Relaxed surfaces of ZrSe4Ga2 (R3m)

Miller indices refer to the conventional cell with roughly a = 3.8 Å, c = 42.6 Å. A slab's termination, or an adsorbate's site, needn't be the most stable one. Unless it was free, the lattice is the bulk crystal's, which may come from another functional.

A (0001) slab (2 Ga, 4 Se and 1 Zr atoms), relaxed in r2SCAN:
7
Lattice="3.8173 0 0 -1.9087 3.3059 0 0 0 25.1517" pbc="T T F"
Se 0 0 7.5
Ga 0 2.204 8.585
Se 0 2.204 10.959
Zr 1.909 1.102 12.576
Se 0 2.204 14.193
Ga 0 2.204 16.567
Se 0 0 17.652
